Relaxed point defects in MgZr3CN3 (Pm-3m)

Each is one defect in a periodic cell, named by the atoms that it adds and removes. Nearby atoms may have rearranged, and its site needn't be the most stable one. Unless it was free, the lattice is the bulk crystal's, which may come from another functional.

Cu in place of one Mg atom (C9CuMg8N27Zr27), relaxed in r2SCAN:
72
Lattice="0 -4.5756 -9.1511 -9.1511 0 4.5756 -4.5756 9.1511 0" pbc="T T T"
Zr -4.577 -2.295 -6.866
C -2.284 -2.293 -6.869
N -4.576 -0.009 -6.86
Zr -2.293 -0.003 -6.871
C -6.86 2.291 -6.872
Zr -4.576 2.3 -6.892
Zr -6.851 4.574 -6.893
N -4.578 4.57 -6.783
Zr -6.866 -2.291 -4.577
N -4.569 -2.283 -4.576
Zr -2.284 -2.288 -4.576
N 0 -2.291 -4.581
N -9.152 -2.206 -4.58
Mg -9.153 0.014 -4.58
N -6.856 0.005 -4.579
Mg -4.571 0 -4.58
N -2.297 0 -4.589
Zr -11.466 2.298 -4.577
N -9.145 2.282 -4.578
Zr -6.858 2.29 -4.582
N -4.574 2.281 -4.574
Zr -2.289 2.281 -4.577
N -11.354 4.571 -4.578
Mg -9.136 4.575 -4.58
N -6.868 4.575 -4.572
Mg -4.574 4.577 -4.562
Cu -8.889 -4.317 -4.321
Zr -9.151 -2.295 -2.291
C -6.863 -2.289 -2.289
Zr -4.572 -2.285 -2.284
N -9.151 0.005 -2.283
Zr -6.859 0 -2.291
N -4.584 -0.003 -2.299
Zr -2.265 -0.003 -2.265
C -11.443 2.29 -2.294
Zr -9.152 2.288 -2.292
C -6.863 2.287 -2.291
Zr -4.573 2.283 -2.29
C -2.282 2.28 -2.286
Zr -11.441 4.574 -2.293
N -9.145 4.576 -2.283
Zr -6.86 4.577 -2.286
N -4.574 4.564 -2.299
C -6.859 6.866 -2.286
Zr -4.577 6.886 -2.267
Mg -9.154 -0.003 -0.016
N -6.855 -0.001 -0.008
Mg -4.592 -0.003 0.001
N -2.393 -0.005 -0.007
N -9.153 2.293 -0.009
Zr -6.867 2.288 -0.002
N -4.583 2.294 -0.001
Zr -2.272 2.261 -0.002
N -11.433 4.573 0.005
Mg -9.15 4.576 0.003
N -6.874 4.565 -0.001
Mg -4.574 4.557 -0.003
N -4.58 6.756 -0.006
Zr -11.442 6.862 0.002
N -9.161 6.855 -0.002
Zr -6.84 6.885 -0.003
N -9.155 -0.004 2.181
Zr -6.889 -0.001 2.302
Zr -9.151 2.259 2.299
C -6.867 2.283 2.291
Zr -11.437 4.571 2.293
N -9.15 4.581 2.282
Zr -6.866 4.575 2.281
C -11.444 6.866 2.291
Zr -9.153 6.868 2.285
N -9.153 9.15 2.29
N -11.435 4.572 4.573

Cu in place of one Zr atom (C9CuMg9N27Zr26), relaxed in r2SCAN:
72
Lattice="0 -4.5756 -9.1511 -9.1511 0 4.5756 -4.5756 9.1511 0" pbc="T T T"
N -4.572 -4.574 -6.861
C -2.3 -2.297 -6.869
N -4.572 -0.036 -6.858
Zr -2.191 -0.041 -6.863
Zr -4.569 2.216 -6.858
C -6.864 2.28 -6.869
N -4.578 4.388 -6.863
Zr -6.763 4.592 -6.862
Zr -4.569 -2.3 -6.84
N -9.155 -2.286 -4.75
Zr -6.981 -2.285 -4.558
N -4.574 -2.29 -4.575
Zr -2.196 -2.291 -4.599
N -11.404 -0.011 -4.571
Mg -9.154 -0.024 -4.565
N -6.902 -0.005 -4.571
Mg -4.576 -0.038 -4.577
N -2.252 -0.008 -4.584
N -4.573 2.244 -4.562
Zr -11.429 2.287 -4.564
N -9.152 2.32 -4.593
Zr -6.861 2.287 -4.578
Zr -2.301 2.281 -4.592
N -11.481 4.582 -4.569
Mg -9.154 4.61 -4.576
N -6.821 4.579 -4.583
Mg -4.571 4.588 -4.601
Mg -9.155 -4.547 -4.544
N -4.575 6.866 -4.45
C -6.861 -2.287 -2.29
Zr -4.59 -2.279 -2.31
Zr -6.928 -0.008 -2.291
N -4.579 -0.005 -2.291
Zr -2.273 -0.003 -2.288
N -9.15 0.135 -2.287
C -11.438 2.285 -2.292
Zr -9.155 2.345 -2.297
C -6.858 2.293 -2.289
Zr -4.566 2.27 -2.285
C -2.292 2.285 -2.291
Zr -11.557 4.605 -2.291
N -9.153 4.594 -2.298
Zr -6.838 4.587 -2.292
N -4.573 4.558 -2.272
C -6.875 6.862 -2.29
Zr -4.563 6.867 -2.251
Cu -8.963 -2.012 -2.015
Mg -9.147 0.005 -0.003
N -6.886 0.001 -0.005
Mg -4.569 0.004 0.004
N -2.253 0.001 0.005
N -9.153 2.315 -0.019
Zr -6.851 2.291 -0.015
N -4.573 2.274 0.004
Zr -2.197 2.28 0.021
Mg -4.556 4.544 0.013
N -11.47 4.584 -0.009
Mg -9.167 4.6 -0.023
N -6.863 4.574 -0.003
N -4.574 6.824 -0.003
Zr -11.495 6.87 -0.013
N -9.153 6.876 -0.008
Zr -6.865 6.859 0.009
Zr -9.16 2.286 2.234
N -9.152 -0.003 2.278
Zr -6.875 0.002 2.289
C -6.854 2.286 2.286
Zr -11.436 4.574 2.285
N -9.151 4.592 2.258
Zr -6.891 4.562 2.281
C -11.432 6.864 2.288
Zr -9.153 6.888 2.288

Cu in place of one C atom (C8CuMg9N27Zr27), relaxed in r2SCAN:
72
Lattice="0 -4.5756 -9.1511 -9.1511 0 4.5756 -4.5756 9.1511 0" pbc="T T T"
Zr -4.563 -2.288 -6.879
C -2.3 -2.292 -6.865
N -4.582 -0.004 -6.872
Zr -2.303 0.013 -6.863
C -6.868 2.292 -6.859
Zr -4.589 2.275 -6.865
Zr -6.873 4.561 -6.865
N -4.586 4.565 -6.867
Zr -6.857 -2.281 -4.707
Mg -9.141 -4.561 -4.564
N -9.162 -2.284 -4.586
N -4.573 -2.287 -4.585
Zr -2.288 -2.288 -4.576
Mg -9.137 -0.011 -4.565
N -6.859 0.011 -4.586
Mg -4.587 -0.01 -4.561
N -2.29 -0.005 -4.575
Zr -11.439 2.272 -4.589
N -9.15 2.285 -4.57
Zr -6.861 2.298 -4.59
N -4.576 2.288 -4.576
Zr -2.29 2.278 -4.561
N -11.44 4.566 -4.579
Mg -9.163 4.587 -4.564
N -6.861 4.581 -4.576
Mg -4.564 4.586 -4.59
N -4.579 6.862 -4.566
Zr -9.282 -2.282 -2.295
Cu -6.863 -2.288 -2.288
N -9.16 0.003 -2.289
N -4.565 0.011 -2.284
Zr -2.278 0.014 -2.286
Zr -6.856 0.131 -2.282
C -11.441 2.276 -2.283
Zr -9.151 2.288 -2.288
C -6.862 2.3 -2.292
Zr -4.562 2.3 -2.286
C -2.283 2.283 -2.292
Zr -11.446 4.444 -2.294
N -9.142 4.573 -2.287
Zr -6.848 4.563 -2.288
N -4.569 4.58 -2.28
Zr -9.02 6.857 -2.281
C -6.851 6.868 -2.286
Zr -4.589 6.863 -2.272
Mg -9.14 -0.011 -0.011
N -6.862 0.009 0.003
Mg -4.586 -0.014 -0.011
N -2.288 0 0
N -9.152 2.29 -0.005
Zr -6.863 2.303 0.013
N -4.58 2.296 -0.006
Zr -2.3 2.29 -0.013
N -11.443 4.565 0.011
Mg -9.165 4.587 -0.01
N -6.855 4.582 -0.004
Mg -4.576 4.576 0
N -2.296 4.569 0.004
N -9.14 6.859 0.011
Zr -6.851 6.861 0.013
N -4.571 6.855 0.006
Zr -11.445 6.856 0.131
N -9.146 0.001 2.29
Zr -6.863 0 2.288
N -4.581 -0.001 2.285
Zr -9.165 2.29 2.278
C -6.868 2.289 2.276
Zr -11.441 4.562 2.3
N -9.151 4.576 2.288
Zr -6.861 4.589 2.275
C -11.434 6.862 2.3
Zr -9.137 6.861 2.298

Cu in place of one N atom (C9CuMg9N26Zr27), relaxed in r2SCAN:
72
Lattice="0 -4.5756 -9.1511 -9.1511 0 4.5756 -4.5756 9.1511 0" pbc="T T T"
Zr -4.585 -2.288 -6.858
C -2.287 -2.302 -6.86
N -4.576 0 -6.863
C -6.864 2.302 -6.867
Zr -4.567 2.288 -6.869
Zr -6.863 4.576 -6.863
Zr -2.29 -0.013 -6.829
N -4.58 4.575 -6.84
N -9.154 -2.263 -4.575
N -4.572 -2.264 -4.576
Zr -2.273 -2.273 -4.575
N -0.001 -2.285 -4.575
Zr -6.859 -2.066 -4.575
Mg -9.151 0 -4.576
N -6.86 0.046 -4.581
Mg -4.554 0.021 -4.576
N -2.289 -0.01 -4.567
Zr -11.443 2.066 -4.576
Zr -2.284 2.247 -4.561
N -9.148 2.263 -4.576
Zr -6.849 2.279 -4.575
N -4.576 2.28 -4.574
Cu -11.439 4.576 -4.576
Mg -8.972 4.576 -4.572
N -6.849 4.58 -4.574
Mg -4.613 4.575 -4.551
Zr -9.142 -2.29 -2.293
C -6.863 -2.298 -2.304
N -9.151 -0.001 -2.279
Zr -6.862 0.017 -2.259
N -4.575 0.001 -2.284
Zr -2.298 0 -2.296
C -11.44 2.29 -2.29
Zr -9.161 2.292 -2.292
C -6.865 2.301 -2.297
Zr -4.576 2.288 -2.288
C -2.286 2.275 -2.279
N -9.148 4.576 -2.265
Zr -6.853 4.575 -2.28
N -4.576 4.574 -2.292
Zr -9.16 6.856 -2.294
C -6.863 6.863 -2.288
Zr -4.566 6.87 -2.282
Zr -11.442 4.568 -2.063
Mg -9.176 0.002 -0.022
N -6.862 0.007 -0.042
Mg -4.538 0.001 -0.024
N -2.302 -0.005 -0.001
Mg -0.179 0 -0.003
N -9.151 2.288 0
Zr -6.867 2.329 -0.014
N -4.575 2.296 -0.002
Zr -2.302 2.296 0
N -2.291 4.53 0.005
N -11.44 4.569 0.042
Mg -9.126 4.573 0.022
N -6.862 4.586 -0.008
Mg -4.597 4.554 0
Zr -6.878 6.849 0
N -4.58 6.84 0
Zr -11.439 6.863 0
N -9.15 6.861 -0.001
Zr -6.86 0.007 2.063
N -9.154 -0.001 2.265
N -4.571 0.001 2.264
Zr -9.141 2.283 2.292
C -6.862 2.286 2.29
Zr -11.44 4.559 2.259
N -9.151 4.576 2.279
Zr -6.861 4.588 2.253
C -11.439 6.874 2.304
Zr -9.16 6.866 2.293
